Relaxed structures from a DFT study of the fcc Cu(111) / D023 Al3Zr(114) junction

They can include metastable forms and reference structures, such as a clean host or a free molecule. Learned potentials proposed many of the starting structures, and made any amorphous part.

The stack (60 Al, 108 Cu and 20 Zr atoms), relaxed in r2SCAN under constraints:
188
Lattice="10.8537 0 0 -3.2386 10.9828 0 0 0 34" pbc="T T F"
Cu 2.879 0.448 6.5
Cu 7.171 0.947 6.5
Cu 0.611 1.446 6.5
Cu 4.904 1.945 6.5
Cu 9.197 2.444 6.5
Cu 2.636 2.944 6.5
Cu 6.929 3.443 6.5
Cu 0.368 3.942 6.5
Cu 4.661 4.441 6.5
Cu 8.954 4.941 6.5
Cu 2.393 5.44 6.5
Cu 6.686 5.939 6.5
Cu 0.125 6.438 6.5
Cu 4.418 6.937 6.5
Cu -2.142 7.437 6.5
Cu 2.15 7.936 6.5
Cu 6.443 8.435 6.5
Cu -0.117 8.934 6.5
Cu 4.176 9.434 6.5
Cu -2.385 9.933 6.5
Cu 1.908 10.432 6.5
Cu 6.201 10.931 6.5
Cu 1.444 0.258 8.58
Cu 5.737 0.757 8.58
Cu 10.03 1.257 8.58
Cu 3.469 1.756 8.58
Cu 7.762 2.255 8.58
Cu 1.202 2.754 8.58
Cu 5.494 3.254 8.58
Cu -1.066 3.753 8.58
Cu 3.227 4.252 8.58
Cu 7.52 4.751 8.58
Cu 0.959 5.25 8.58
Cu 5.252 5.75 8.58
Cu -1.309 6.249 8.58
Cu 2.984 6.748 8.58
Cu 7.277 7.247 8.58
Cu 0.716 7.746 8.58
Cu 5.009 8.246 8.58
Cu -1.552 8.745 8.58
Cu 2.741 9.244 8.58
Cu 7.034 9.743 8.58
Cu 0.473 10.243 8.58
Cu 4.766 10.742 8.58
Cu 0.021 0.081 10.647
Cu 8.614 1.078 10.648
Cu 2.036 1.567 10.641
Cu -0.487 5.067 10.649
Cu 1.533 6.552 10.643
Cu 3.598 8.044 10.605
Cu 1.312 9.052 10.61
Cu 5.614 9.554 10.613
Cu -0.962 10.054 10.633
Cu 3.344 10.566 10.625
Cu 4.306 0.57 10.66
Cu 6.335 2.069 10.683
Cu -0.227 2.578 10.679
Cu 4.064 3.047 10.665
Cu 8.349 3.566 10.688
Cu 1.788 4.075 10.651
Cu 6.083 4.542 10.671
Cu 3.813 5.541 10.656
Cu 8.098 6.062 10.668
Cu 5.848 7.038 10.657
Cu -0.745 7.558 10.653
Cu 7.863 8.568 10.663
Cu 2.219 7.873 12.618
Cu 4.176 9.355 12.642
Cu 2.857 0.372 12.714
Cu 7.225 0.853 12.725
Cu 2.579 2.883 12.699
Cu 0.34 3.935 12.747
Cu 8.912 4.911 12.737
Cu 0.064 6.438 12.736
Cu 4.412 6.825 12.721
Cu 6.374 8.338 12.725
Cu -0.078 8.879 12.678
Cu -2.368 9.873 12.743
Cu 1.936 10.33 12.682
Cu 6.215 10.806 12.687
Cu 0.607 1.37 12.751
Cu 4.91 1.821 12.789
Cu 9.202 2.376 12.771
Cu 6.914 3.341 12.834
Cu 4.611 4.309 12.756
Cu 2.36 5.423 12.757
Cu 6.625 5.806 12.769
Cu 8.613 7.406 12.771
Cu 1.174 7.831 14.7
Cu 3.805 8.066 14.74
Cu 0.598 10.272 14.736
Cu 5.915 0.502 14.759
Cu 9.957 1.016 14.77
Cu 3.344 1.744 14.752
Cu 0.968 2.711 14.832
Cu 9.646 3.776 14.792
Cu 2.948 4.199 14.794
Cu 0.826 5.397 14.79
Cu 4.89 5.618 14.847
Cu -1.515 6.29 14.829
Cu -1.312 8.678 14.776
Cu 7.135 9.459 14.791
Cu 4.837 10.364 14.775
Cu 1.422 0.16 14.936
Cu 5.395 3.107 14.929
Cu 6.822 7.093 14.859
Cu 7.763 2.091 14.954
Cu 7.361 4.67 14.975
Al 2.311 9.287 16.493
Al 5.304 8.575 16.738
Zr 2.958 6.451 16.787
Al 0.13 7.099 16.76
Al 1.877 1.675 16.921
Al 4.044 3.781 16.94
Al 1.069 4.324 16.889
Al 9.019 5.086 16.943
Al -0.613 9.929 16.882
Al 7.403 10.641 16.918
Al 7.612 0.393 16.987
Zr 4.639 0.985 17.008
Al 6.064 5.841 17.013
Zr 9.852 2.368 17.107
Al 6.841 3.077 17.052
Zr 8.211 7.876 17.07
Al 1.602 6.07 19.236
Al 3.701 8.136 19.172
Zr 0.727 8.784 19.151
Al 3.228 0.567 19.333
Al 0.325 1.258 19.304
Al 8.207 1.95 19.325
Al 5.31 2.641 19.343
Zr 2.337 3.294 19.252
Al -0.486 4.018 19.29
Al 4.472 5.408 19.28
Al -1.288 6.756 19.27
Al 6.579 7.449 19.285
Al -2.108 9.502 19.283
Zr 5.898 10.216 19.33
Al 2.886 10.857 19.284
Zr 7.524 4.738 19.378
Zr -0.018 5.637 21.55
Zr 1.59 0.133 21.569
Al 5.874 4.276 21.633
Al 2.193 7.72 21.619
Al 7.197 9.091 21.65
Al 4.253 9.758 21.609
Al 9.63 0.847 21.656
Zr 6.816 1.56 21.731
Al 3.799 2.222 21.678
Al 0.901 2.918 21.688
Al 8.828 3.602 21.662
Al 2.996 4.975 21.652
Al 8.019 6.355 21.653
Zr 5.195 7.056 21.705
Al -0.698 8.412 21.661
Al 1.385 10.449 21.656
Zr 10.119 2.474 23.947
Zr 8.5 7.965 23.947
Al 8.105 0.436 24.005
Al 5.187 1.118 23.999
Al 2.275 1.807 24.003
Al 7.295 3.182 24.005
Al 1.462 4.556 24.007
Al -1.45 5.246 24.011
Al 6.485 5.927 24.005
Al 3.567 6.609 23.999
Al 0.655 7.299 24.003
Al 5.676 8.673 24.005
Al -0.157 10.047 24.007
Al -3.069 10.737 24.011
Zr 4.471 3.889 24.063
Zr 2.852 9.381 24.063
Zr 7.793 4.809 26.303
Zr 6.174 10.3 26.303
Al 6.588 0.025 26.36
Zr 3.764 0.733 26.418
Al 0.755 1.399 26.362
Al 8.696 2.089 26.366
Al 5.778 2.771 26.36
Al 2.86 3.453 26.355
Al -0.052 4.143 26.359
Al 4.969 5.517 26.36
Zr 2.144 6.225 26.418
Al -0.864 6.891 26.362
Al 7.077 7.581 26.366
Al 4.159 8.262 26.36
Al 1.241 8.944 26.355
Al -1.671 9.634 26.359

The stack (60 Al, 109 Cu and 20 Zr atoms), relaxed in r2SCAN under constraints:
189
Lattice="10.8537 0 0 -3.2386 10.9828 0 0 0 34" pbc="T T F"
Cu 2.879 0.448 6.5
Cu 7.171 0.947 6.5
Cu 0.611 1.446 6.5
Cu 4.904 1.945 6.5
Cu 9.197 2.444 6.5
Cu 2.636 2.944 6.5
Cu 6.929 3.443 6.5
Cu 0.368 3.942 6.5
Cu 4.661 4.441 6.5
Cu 8.954 4.941 6.5
Cu 2.393 5.44 6.5
Cu 6.686 5.939 6.5
Cu 0.125 6.438 6.5
Cu 4.418 6.937 6.5
Cu -2.142 7.437 6.5
Cu 2.15 7.936 6.5
Cu 6.443 8.435 6.5
Cu -0.117 8.934 6.5
Cu 4.176 9.434 6.5
Cu -2.385 9.933 6.5
Cu 1.908 10.432 6.5
Cu 6.201 10.931 6.5
Cu 1.444 0.258 8.58
Cu 5.737 0.757 8.58
Cu 10.03 1.257 8.58
Cu 3.469 1.756 8.58
Cu 7.762 2.255 8.58
Cu 1.202 2.754 8.58
Cu 5.494 3.254 8.58
Cu -1.066 3.753 8.58
Cu 3.227 4.252 8.58
Cu 7.52 4.751 8.58
Cu 0.959 5.25 8.58
Cu 5.252 5.75 8.58
Cu -1.309 6.249 8.58
Cu 2.984 6.748 8.58
Cu 7.277 7.247 8.58
Cu 0.716 7.746 8.58
Cu 5.009 8.246 8.58
Cu -1.552 8.745 8.58
Cu 2.741 9.244 8.58
Cu 7.034 9.743 8.58
Cu 0.473 10.243 8.58
Cu 4.766 10.742 8.58
Cu 0.03 0.072 10.629
Cu 6.078 4.537 10.631
Cu 3.802 5.559 10.643
Cu 8.121 6.034 10.599
Cu 5.837 7.054 10.615
Cu -0.702 7.561 10.648
Cu 3.557 8.072 10.635
Cu 7.875 8.544 10.627
Cu 5.602 9.554 10.644
Cu -0.937 10.064 10.635
Cu 4.316 0.564 10.652
Cu 8.605 1.056 10.654
Cu 2.048 1.573 10.682
Cu 6.331 2.053 10.65
Cu -0.224 2.563 10.683
Cu 4.057 3.061 10.657
Cu 8.36 3.54 10.653
Cu 1.796 4.062 10.697
Cu -0.465 5.051 10.67
Cu 1.545 6.555 10.679
Cu 1.317 9.056 10.668
Cu 3.336 10.552 10.664
Cu 6.683 5.86 12.612
Cu 4.372 6.933 12.642
Cu 8.678 7.282 12.644
Cu 7.166 0.862 12.737
Cu 4.894 1.877 12.724
Cu 6.904 3.343 12.722
Cu 4.623 4.407 12.718
Cu 8.921 4.816 12.718
Cu 6.451 8.329 12.684
Cu -0.098 8.866 12.732
Cu 4.186 9.372 12.741
Cu -2.337 9.821 12.652
Cu 6.265 10.837 12.703
Cu 2.92 0.381 12.752
Cu 0.636 1.352 12.762
Cu 9.189 2.309 12.765
Cu 2.646 2.891 12.798
Cu 0.351 3.856 12.797
Cu 2.362 5.394 12.801
Cu 0.078 6.362 12.774
Cu 2.127 7.866 12.783
Cu 1.916 10.354 12.777
Cu 5.256 5.908 14.573
Cu -1.552 8.41 14.644
Cu 7.314 4.735 14.727
Cu 7.214 9.537 14.701
Cu 4.923 10.719 14.748
Cu 1.547 0.037 14.774
Cu 5.695 0.71 14.848
Cu 5.349 3.283 14.784
Cu 9.641 3.592 14.835
Cu 5.151 8.279 14.833
Cu 10.159 1.126 14.939
Cu 3.454 1.673 14.886
Cu 7.64 2.179 14.866
Cu 1.225 2.67 14.875
Cu 0.861 5.191 14.893
Cu -1.508 6.033 14.856
Cu 3.032 6.774 14.91
Cu 0.698 7.619 14.886
Cu 2.83 9.188 14.875
Cu 3.158 4.298 14.968
Cu 0.525 10.069 14.959
Al 7.26 7.241 16.169
Al 0.968 1.057 16.949
Al 8.2 4.518 16.932
Al -0.499 6.569 16.95
Al 6.447 10.022 16.897
Al 8.926 1.733 16.979
Al 6.022 2.365 16.952
Zr 5.325 5.154 17.011
Al 2.29 5.752 17.048
Al 4.158 7.819 17.017
Al 3.938 0.363 17.085
Al 3.126 3.058 17.084
Al 1.478 8.654 17.052
Zr -1.49 9.28 17.086
Zr 3.683 10.665 17.081
Zr 0.145 3.767 17.168
Zr 6.039 8.306 19.198
Zr 7.658 2.856 19.296
Al -2.006 7.605 19.283
Al -2.822 10.361 19.319
Al 8.379 0.062 19.394
Al 5.479 0.767 19.397
Zr 2.439 1.428 19.43
Al -0.385 2.12 19.36
Al 4.671 3.512 19.372
Al 1.765 4.201 19.392
Al -1.175 4.886 19.362
Al 6.763 5.559 19.362
Al 3.861 6.24 19.384
Zr 0.838 6.926 19.434
Al 3.04 9.001 19.404
Al 0.118 9.7 19.372
Zr 10.013 0.504 21.631
Zr 8.395 6.01 21.621
Al 6.987 1.181 21.741
Al 4.102 1.877 21.701
Al 1.158 2.549 21.733
Al 9.089 3.228 21.749
Al 6.186 3.924 21.734
Al 0.35 5.301 21.735
Al 5.371 6.683 21.72
Al 2.481 7.367 21.71
Al -0.475 8.047 21.716
Al 7.459 8.713 21.718
Al 4.57 9.403 21.736
Al -1.277 10.782 21.725
Zr 3.168 4.589 21.8
Zr 1.542 10.076 21.796
Zr -0.133 3.674 24.022
Zr -1.753 9.166 24.022
Al 3.501 0.221 24.08
Al 0.583 0.903 24.086
Al 8.524 1.592 24.082
Zr 5.515 2.259 24.138
Al 2.691 2.967 24.08
Al 7.712 4.341 24.078
Al 4.799 5.031 24.074
Al 1.881 5.712 24.08
Al -1.037 6.394 24.086
Al 6.905 7.084 24.082
Zr 3.896 7.75 24.138
Al 1.072 8.458 24.08
Al 6.092 9.832 24.078
Al 3.18 10.522 24.074
Al 5.017 0.631 26.435
Zr 2.193 1.339 26.377
Al 10.038 2.006 26.433
Al 7.126 2.695 26.429
Al 4.208 3.377 26.435
Al 1.29 4.059 26.441
Al 9.231 4.749 26.437
Al 3.398 6.123 26.435
Zr 0.574 6.831 26.377
Al 8.419 7.497 26.433
Al 5.506 8.187 26.429
Al 2.588 8.869 26.435
Al -0.33 9.55 26.441
Al 7.612 10.24 26.437
Zr 6.222 5.415 26.493
Zr 4.603 10.906 26.493

The stack (60 Al, 107 Cu and 20 Zr atoms), relaxed in r2SCAN under constraints:
187
Lattice="10.8537 0 0 -3.2386 10.9828 0 0 0 34" pbc="T T F"
Cu 2.879 0.448 6.5
Cu 7.171 0.947 6.5
Cu 0.611 1.446 6.5
Cu 4.904 1.945 6.5
Cu 9.197 2.444 6.5
Cu 2.636 2.944 6.5
Cu 6.929 3.443 6.5
Cu 0.368 3.942 6.5
Cu 4.661 4.441 6.5
Cu 8.954 4.941 6.5
Cu 2.393 5.44 6.5
Cu 6.686 5.939 6.5
Cu 0.125 6.438 6.5
Cu 4.418 6.937 6.5
Cu -2.142 7.437 6.5
Cu 2.15 7.936 6.5
Cu 6.443 8.435 6.5
Cu -0.117 8.934 6.5
Cu 4.176 9.434 6.5
Cu -2.385 9.933 6.5
Cu 1.908 10.432 6.5
Cu 6.201 10.931 6.5
Cu 1.444 0.258 8.58
Cu 5.737 0.757 8.58
Cu 10.03 1.257 8.58
Cu 3.469 1.756 8.58
Cu 7.762 2.255 8.58
Cu 1.202 2.754 8.58
Cu 5.494 3.254 8.58
Cu -1.066 3.753 8.58
Cu 3.227 4.252 8.58
Cu 7.52 4.751 8.58
Cu 0.959 5.25 8.58
Cu 5.252 5.75 8.58
Cu -1.309 6.249 8.58
Cu 2.984 6.748 8.58
Cu 7.277 7.247 8.58
Cu 0.716 7.746 8.58
Cu 5.009 8.246 8.58
Cu -1.552 8.745 8.58
Cu 2.741 9.244 8.58
Cu 7.034 9.743 8.58
Cu 0.473 10.243 8.58
Cu 4.766 10.742 8.58
Cu 8.604 1.06 10.644
Cu 4.07 3.057 10.645
Cu 1.807 4.056 10.638
Cu -0.462 5.064 10.649
Cu 1.559 6.557 10.637
Cu -0.728 7.55 10.647
Cu 3.596 8.04 10.629
Cu 1.316 9.079 10.593
Cu 5.6 9.536 10.633
Cu -0.98 10.061 10.638
Cu 3.339 10.555 10.642
Cu 0 0.065 10.667
Cu 4.303 0.573 10.662
Cu 2.033 1.561 10.659
Cu 6.342 2.078 10.654
Cu -0.224 2.56 10.66
Cu 8.368 3.561 10.662
Cu 6.097 4.549 10.669
Cu 3.829 5.545 10.658
Cu 8.11 6.059 10.658
Cu 5.849 7.039 10.683
Cu 7.857 8.557 10.666
Cu 2.132 7.944 12.62
Cu -0.076 8.897 12.613
Cu 7.172 0.879 12.704
Cu 4.935 1.863 12.729
Cu 9.204 2.315 12.732
Cu 2.65 2.854 12.729
Cu 0.382 3.86 12.7
Cu 4.666 4.325 12.746
Cu 8.974 4.892 12.71
Cu 2.381 5.367 12.72
Cu 0.144 6.422 12.735
Cu 8.667 7.4 12.748
Cu 4.148 9.358 12.7
Cu 1.922 10.406 12.749
Cu 6.149 10.783 12.732
Cu 2.88 0.351 12.754
Cu 0.608 1.343 12.757
Cu 6.982 3.366 12.792
Cu 6.674 5.825 12.765
Cu 4.366 6.829 12.766
Cu 6.373 8.328 12.768
Cu -2.413 9.862 12.773
Cu 9.754 3.612 14.712
Cu -1.323 6.29 14.744
Cu 2.542 6.916 14.707
Cu -1.201 8.768 14.688
Cu 10.015 0.961 14.775
Cu 3.577 1.626 14.761
Cu 1.209 2.644 14.808
Cu 5.595 3.046 14.831
Cu 3.179 4.246 14.831
Cu 0.846 5.153 14.769
Cu 5.176 5.612 14.84
Cu 4.692 8.19 14.813
Cu 1.326 9.218 14.797
Cu 3.533 10.602 14.769
Cu 1.518 0.158 14.9
Cu 7.792 1.943 14.891
Cu 7.581 4.642 14.932
Cu 7.116 7.104 14.867
Cu 7.026 9.509 14.878
Al 0.673 7.102 16.498
Al 2.939 9.09 16.675
Al -0.109 9.892 16.723
Al 8.241 0.275 16.813
Al -1.4 5.026 16.848
Zr 5.292 0.894 16.868
Al 2.347 1.61 16.882
Al 4.43 3.643 16.895
Al 1.623 4.263 16.901
Zr -0.45 2.343 17.005
Al 7.358 3.056 17.003
Al 6.578 5.741 17.013
Zr 3.621 6.357 17.032
Zr -2.099 7.84 16.971
Al 5.855 8.426 16.966
Al -3.105 10.547 16.973
Al 6.84 1.345 19.217
Al 3.917 2.005 19.196
Zr 0.283 5.492 19.152
Al 2.272 7.533 19.178
Al -0.587 8.212 19.236
Al 1.487 10.272 19.169
Zr -1.348 10.953 19.201
Al 9.74 0.663 19.297
Al 1.013 2.707 19.312
Al 8.946 3.411 19.299
Zr 5.915 4.067 19.349
Al 3.093 4.757 19.263
Al 8.15 6.165 19.294
Al 5.233 6.842 19.276
Al 7.333 8.893 19.317
Zr 4.297 9.555 19.271
Zr 2.64 3.141 21.536
Zr 1.019 8.643 21.499
Al 3.34 0.367 21.632
Al 0.422 1.055 21.64
Al 5.438 2.424 21.616
Al -0.395 3.819 21.635
Al 7.579 4.511 21.603
Al 4.628 5.182 21.631
Al 1.704 5.862 21.63
Al -1.188 6.555 21.629
Al 3.815 7.933 21.604
Al -2.006 9.308 21.632
Al 5.943 9.999 21.592
Al 3.007 10.673 21.597
Zr 8.246 1.725 21.683
Zr 6.634 7.219 21.697
Zr 4.957 0.814 23.916
Zr 3.338 6.306 23.916
Al 7.782 0.107 23.974
Al 1.948 1.481 23.972
Al 9.89 2.171 23.968
Al 6.972 2.852 23.974
Al 4.054 3.534 23.98
Al 1.142 4.224 23.976
Zr 8.987 4.89 24.032
Al 6.162 5.598 23.974
Al 0.329 6.972 23.972
Al 8.271 7.662 23.968
Al 5.353 8.344 23.974
Al 2.435 9.025 23.98
Al -0.478 9.715 23.976
Zr 7.367 10.382 24.032
Al 9.298 0.517 26.329
Al 6.38 1.199 26.335
Al 3.468 1.889 26.331
Al 8.489 3.263 26.329
Zr 5.664 3.971 26.271
Al 2.656 4.637 26.327
Al -0.257 5.327 26.323
Al 7.679 6.009 26.329
Al 4.761 6.69 26.335
Al 1.849 7.38 26.331
Al 6.869 8.754 26.329
Zr 4.045 9.462 26.271
Al 1.036 10.129 26.327
Al -1.876 10.818 26.323
Zr 0.459 2.555 26.387
Zr -1.16 8.046 26.387

One of the parted halves (110 Cu atoms), relaxed in r2SCAN with the first 44 atoms held:
110
Lattice="10.8537 0 0 -3.2386 10.9828 0 0 0 34" pbc="T T F"
Cu 2.879 0.448 6.5
Cu 7.171 0.947 6.5
Cu 0.611 1.446 6.5
Cu 4.904 1.945 6.5
Cu 9.197 2.444 6.5
Cu 2.636 2.944 6.5
Cu 6.929 3.443 6.5
Cu 0.368 3.942 6.5
Cu 4.661 4.441 6.5
Cu 8.954 4.941 6.5
Cu 2.393 5.44 6.5
Cu 6.686 5.939 6.5
Cu 0.125 6.438 6.5
Cu 4.418 6.937 6.5
Cu -2.142 7.437 6.5
Cu 2.15 7.936 6.5
Cu 6.443 8.435 6.5
Cu -0.117 8.934 6.5
Cu 4.176 9.434 6.5
Cu -2.385 9.933 6.5
Cu 1.908 10.432 6.5
Cu 6.201 10.931 6.5
Cu 1.444 0.258 8.58
Cu 5.737 0.757 8.58
Cu 10.03 1.257 8.58
Cu 3.469 1.756 8.58
Cu 7.762 2.255 8.58
Cu 1.202 2.754 8.58
Cu 5.494 3.254 8.58
Cu -1.066 3.753 8.58
Cu 3.227 4.252 8.58
Cu 7.52 4.751 8.58
Cu 0.959 5.25 8.58
Cu 5.252 5.75 8.58
Cu -1.309 6.249 8.58
Cu 2.984 6.748 8.58
Cu 7.277 7.247 8.58
Cu 0.716 7.746 8.58
Cu 5.009 8.246 8.58
Cu -1.552 8.745 8.58
Cu 2.741 9.244 8.58
Cu 7.034 9.743 8.58
Cu 0.473 10.243 8.58
Cu 4.766 10.742 8.58
Cu 0.005 0.063 10.651
Cu 4.298 0.562 10.651
Cu 8.591 1.061 10.651
Cu 2.031 1.561 10.652
Cu 6.324 2.06 10.651
Cu -0.237 2.559 10.652
Cu 4.056 3.058 10.652
Cu 8.349 3.557 10.651
Cu 1.789 4.056 10.652
Cu 6.081 4.556 10.652
Cu -0.48 5.055 10.651
Cu 3.813 5.554 10.652
Cu 8.105 6.053 10.651
Cu 1.545 6.552 10.651
Cu 5.838 7.053 10.652
Cu -0.722 7.551 10.652
Cu 3.57 8.051 10.651
Cu 7.864 8.549 10.651
Cu 1.302 9.049 10.652
Cu 5.596 9.548 10.651
Cu -0.965 10.047 10.652
Cu 3.328 10.547 10.651
Cu 2.861 0.366 12.725
Cu 7.152 0.865 12.723
Cu 0.593 1.364 12.725
Cu 4.886 1.865 12.724
Cu 9.178 2.363 12.723
Cu 2.618 2.863 12.724
Cu 6.91 3.362 12.724
Cu 0.35 3.861 12.724
Cu 4.643 4.36 12.725
Cu 8.936 4.859 12.723
Cu 2.375 5.359 12.725
Cu 6.668 5.858 12.725
Cu 0.107 6.357 12.724
Cu 4.4 6.856 12.724
Cu -2.162 7.356 12.723
Cu 2.132 7.854 12.723
Cu 6.425 8.354 12.724
Cu -0.136 8.854 12.723
Cu 4.157 9.352 12.723
Cu -2.403 9.852 12.724
Cu 1.89 10.351 12.724
Cu 6.183 10.851 12.723
Cu 1.424 0.182 14.787
Cu 5.713 0.681 14.784
Cu 10.007 1.18 14.785
Cu 3.447 1.679 14.787
Cu 7.74 2.178 14.784
Cu 1.179 2.678 14.786
Cu 5.47 3.175 14.787
Cu 9.763 3.676 14.785
Cu 3.204 4.175 14.787
Cu 7.495 4.676 14.786
Cu 0.934 5.173 14.785
Cu 5.228 5.671 14.785
Cu -1.334 6.171 14.786
Cu 2.96 6.67 14.784
Cu 7.254 7.172 14.784
Cu 0.691 7.669 14.784
Cu 4.984 8.167 14.784
Cu -1.573 8.668 14.786
Cu 2.719 9.167 14.783
Cu 7.012 9.667 14.784
Cu 0.45 10.165 14.787
Cu 4.744 10.664 14.782

One of the parted halves (60 Al and 20 Zr atoms), relaxed in r2SCAN with the first 32 atoms held:
80
Lattice="10.8537 0 0 -3.2386 10.9828 0 0 0 34" pbc="T T F"
Al 7.816 0.634 24.117
Al 4.898 1.315 24.112
Al 1.986 2.005 24.116
Zr 9.83 2.671 24.06
Al 7.006 3.379 24.117
Al 1.173 4.754 24.119
Al 9.114 5.443 24.123
Al 6.196 6.125 24.117
Al 3.278 6.807 24.112
Al 0.366 7.497 24.116
Zr 8.211 8.163 24.06
Al 5.387 8.871 24.117
Al -0.446 10.245 24.119
Al 7.495 10.935 24.123
Zr 4.182 4.087 24.175
Zr 2.563 9.579 24.175
Zr 7.504 5.007 26.415
Zr 5.885 10.498 26.415
Al 6.299 0.223 26.473
Zr 3.475 0.931 26.53
Al 0.466 1.597 26.474
Al 8.407 2.287 26.478
Al 5.489 2.969 26.473
Al 2.571 3.65 26.467
Al -0.341 4.34 26.471
Al 4.68 5.714 26.473
Zr 1.855 6.422 26.53
Al -1.153 7.089 26.474
Al 6.788 7.778 26.478
Al 3.87 8.46 26.473
Al 0.952 9.142 26.467
Al -1.96 9.832 26.471
Al 1.564 1.863 16.822
Al 0.731 4.642 16.823
Al -0.056 7.352 16.824
Al -0.891 10.134 16.825
Al 8.754 5.32 16.889
Al 7.133 10.811 16.887
Al 3.827 3.976 16.98
Al 2.216 9.469 16.986
Zr 4.387 1.165 17.067
Zr 2.769 6.655 17.067
Al 7.363 0.542 17.176
Zr 9.562 2.575 17.174
Al 6.59 3.211 17.179
Al 5.742 6.031 17.177
Zr 7.943 8.065 17.174
Al 4.973 8.701 17.178
Al 0.051 1.451 19.337
Zr 2.048 3.503 19.32
Al -0.771 4.227 19.34
Al -1.569 6.943 19.338
Zr 0.428 8.995 19.319
Al -2.391 9.718 19.34
Al 5.809 0.096 19.434
Al 2.895 0.769 19.364
Al 7.954 2.147 19.435
Al 5.007 2.815 19.431
Al 4.19 5.586 19.434
Al 1.276 6.26 19.364
Al 6.335 7.638 19.436
Al 3.388 8.305 19.431
Zr 7.235 4.918 19.488
Zr 5.616 10.409 19.488
Zr 1.305 0.338 21.662
Al 5.584 4.467 21.742
Zr -0.314 5.83 21.662
Al 3.964 9.958 21.742
Al 9.352 1.05 21.761
Zr 6.531 1.759 21.849
Al 3.502 2.421 21.765
Al 0.617 3.118 21.775
Al 8.541 3.797 21.761
Al 2.699 5.162 21.762
Al 7.732 6.541 21.761
Zr 4.911 7.251 21.849
Al 1.883 7.913 21.765
Al -1.002 8.609 21.775
Al 6.922 9.288 21.761
Al 1.079 10.653 21.762
